Relaxed crystal structures

PrAg3Te3 (R-3), relaxed in r2SCAN:
{"group": "R-3", "cell": {"a": 7.937, "c": 22.257}, "sites": [["Ag", "18f", 0.0047, 0.3616, 0.1266], ["Pr", "6c", 0, 0, 0.3341], ["Te", "18f", 0.0023, 0.3191, 0.9225]]}
